Relaxed structures: Fm-3m KCl(100) on Immm CsS(101)

6 cells of KCl(100) on 3 of CsS(101), with [001] along [11-1]; the film is strained by +1.1% and −4.5% in the plane and +0.6% along its normal. The learned potential PET-MAD placed the film on the substrate, for up to three pairs of terminations. DFT then relaxed up to 6 Å on each side of the interface, with the rest of the substrate held and the rest of the film rigid, and the same atoms of each slab alone.

The interface (36 Cl, 30 Cs, 36 K and 30 S atoms), relaxed in r2SCAN+rVV10:
132
Lattice="6.3054 0 0 0.1746 17.8952 0 0 0 51.2" pbc="T T F"
Cs 5.936 4.771 6.674
Cs 3.893 10.736 6.674
Cs 1.849 16.701 6.674
S 1.467 2.15 7.793
S 2.705 3.867 7.778
S 5.729 8.115 7.793
S 0.661 9.832 7.778
S 3.685 14.08 7.793
S 4.923 15.797 7.778
Cs 4.609 1.216 8.945
Cs 2.565 7.181 8.945
Cs 0.522 13.146 8.945
Cs 1.7 3.295 11.041
Cs 5.962 9.26 11.041
Cs 3.918 15.225 11.041
S 3.603 0.637 12.224
S 4.827 2.35 12.224
S 1.56 6.602 12.224
S 2.784 8.315 12.224
S 5.821 12.567 12.224
S 0.74 14.28 12.224
Cs 4.69 5.659 13.399
Cs 2.647 11.624 13.399
Cs 0.603 17.589 13.399
Cs 3.785 1.801 15.493
Cs 1.741 7.766 15.493
Cs 6.003 13.731 15.493
S 0.61 0.858 16.668
S 3.648 5.11 16.668
S 4.872 6.823 16.668
S 1.604 11.075 16.668
S 2.828 12.788 16.668
S 5.866 17.04 16.668
Cs 0.473 4.167 17.843
Cs 4.735 10.132 17.843
Cs 2.691 16.097 17.843
Cs 5.873 0.309 19.936
Cs 3.829 6.274 19.936
Cs 1.786 12.239 19.936
S 5.736 3.618 21.112
S 0.655 5.331 21.112
S 3.692 9.583 21.112
S 4.916 11.296 21.112
S 1.649 15.548 21.112
S 2.873 17.261 21.112
Cs 2.597 2.656 22.099
Cs 0.536 8.659 22.158
Cs 4.758 14.585 22.263
Cs 6.2 4.639 24.377
Cs 3.785 10.542 24.426
Cs 1.873 16.581 24.521
S 5.834 7.797 25.2
S 3.103 3.71 25.317
S 1.822 2.049 25.411
S 4.945 15.587 25.547
S 3.69 13.897 25.55
Cs 4.972 1.02 25.69
S 0.47 9.572 25.807
Cs 2.702 6.954 26.072
Cs 0.544 12.876 26.116
K 1.773 2.169 28.64
Cl 1.943 17.022 28.579
Cl 1.47 5.208 28.821
K 4.979 10.903 28.841
K 5.125 16.782 28.779
Cl 4.922 1.955 28.892
K 4.668 4.963 28.853
K 1.169 8.242 28.945
Cl 1.91 11.162 28.881
Cl 4.357 7.968 28.97
K 2.425 14.102 28.965
Cl 5.517 13.849 29.102
Cl 1.705 2.098 31.914
Cl 5.02 16.944 31.933
K 1.868 17.021 31.868
K 4.856 2.036 31.98
Cl 4.77 5.024 31.971
K 1.615 5.079 31.95
K 4.68 8.007 32.031
Cl 1.528 8.073 32.018
Cl 4.95 10.978 31.973
K 1.8 11.06 31.981
Cl 2.017 14.043 32.04
K 5.162 13.963 32.085
K 1.676 2.072 35.115
Cl 4.829 2.072 35.115
Cl 1.705 5.054 35.115
K 4.858 5.054 35.115
K 1.734 8.037 35.115
Cl 4.887 8.037 35.115
Cl 1.763 11.019 35.115
K 4.916 11.019 35.115
K 1.792 14.002 35.115
Cl 4.945 14.002 35.115
Cl 1.821 16.984 35.115
K 4.974 16.984 35.115
Cl 1.676 2.072 38.255
K 4.829 2.072 38.255
K 1.705 5.054 38.255
Cl 4.858 5.054 38.255
Cl 1.734 8.037 38.255
K 4.887 8.037 38.255
K 1.763 11.019 38.255
Cl 4.916 11.019 38.255
Cl 1.792 14.002 38.255
K 4.945 14.002 38.255
K 1.821 16.984 38.255
Cl 4.974 16.984 38.255
K 1.688 2.078 41.39
Cl 4.833 2.079 41.391
Cl 1.71 5.062 41.391
K 4.869 5.06 41.39
K 1.746 8.043 41.39
Cl 4.891 8.044 41.391
Cl 1.768 11.027 41.391
K 4.928 11.025 41.39
K 1.804 14.008 41.39
Cl 4.95 14.009 41.391
Cl 1.826 16.992 41.391
K 4.986 16.99 41.39
Cl 1.679 2.077 44.524
K 4.833 2.076 44.497
K 1.709 5.059 44.497
Cl 4.861 5.06 44.524
Cl 1.737 8.042 44.524
K 4.891 8.041 44.497
K 1.768 11.024 44.497
Cl 4.919 11.025 44.524
Cl 1.796 14.007 44.524
K 4.949 14.006 44.497
K 1.826 16.989 44.497
Cl 4.977 16.99 44.524

The strained slab of Fm-3m KCl(100) alone (36 Cl and 36 K atoms), relaxed in r2SCAN+rVV10:
72
Lattice="6.3054 0 0 0.1746 17.8952 0 0 0 28.8" pbc="T T F"
K 1.676 2.076 6.593
Cl 4.83 2.074 6.57
Cl 1.707 5.059 6.564
K 4.863 5.058 6.59
K 1.738 8.043 6.59
Cl 4.885 8.041 6.566
Cl 1.776 11.026 6.564
K 4.934 11.025 6.588
K 1.793 14.006 6.589
Cl 4.949 14.004 6.568
Cl 1.819 16.989 6.563
K 4.972 16.985 6.59
Cl 1.673 2.07 9.698
K 4.828 2.071 9.694
K 1.706 5.053 9.694
Cl 4.857 5.054 9.695
Cl 1.732 8.036 9.697
K 4.886 8.037 9.693
K 1.77 11.017 9.693
Cl 4.918 11.018 9.696
Cl 1.791 14.001 9.695
K 4.946 14.001 9.692
K 1.818 16.983 9.696
Cl 4.969 16.983 9.697
K 1.669 2.067 12.829
Cl 4.822 2.067 12.829
Cl 1.699 5.05 12.829
K 4.851 5.05 12.829
K 1.728 8.032 12.829
Cl 4.88 8.032 12.829
Cl 1.757 11.015 12.829
K 4.91 11.015 12.829
K 1.786 13.997 12.829
Cl 4.939 13.997 12.829
Cl 1.815 16.98 12.829
K 4.968 16.98 12.829
Cl 1.669 2.067 15.969
K 4.822 2.067 15.969
K 1.699 5.05 15.969
Cl 4.851 5.05 15.969
Cl 1.728 8.032 15.969
K 4.88 8.032 15.969
K 1.757 11.015 15.969
Cl 4.91 11.015 15.969
Cl 1.786 13.997 15.969
K 4.939 13.997 15.969
K 1.815 16.98 15.969
Cl 4.968 16.98 15.969
K 1.681 2.073 19.104
Cl 4.827 2.074 19.105
Cl 1.703 5.057 19.105
K 4.863 5.056 19.104
K 1.739 8.038 19.104
Cl 4.885 8.039 19.105
Cl 1.761 11.022 19.105
K 4.921 11.021 19.104
K 1.798 14.003 19.104
Cl 4.943 14.005 19.105
Cl 1.82 16.987 19.105
K 4.979 16.986 19.104
Cl 1.673 2.073 22.237
K 4.827 2.072 22.211
K 1.703 5.054 22.211
Cl 4.855 5.055 22.237
Cl 1.731 8.038 22.237
K 4.885 8.037 22.211
K 1.761 11.019 22.211
Cl 4.913 11.02 22.237
Cl 1.789 14.003 22.237
K 4.943 14.002 22.211
K 1.819 16.984 22.211
Cl 4.971 16.985 22.237
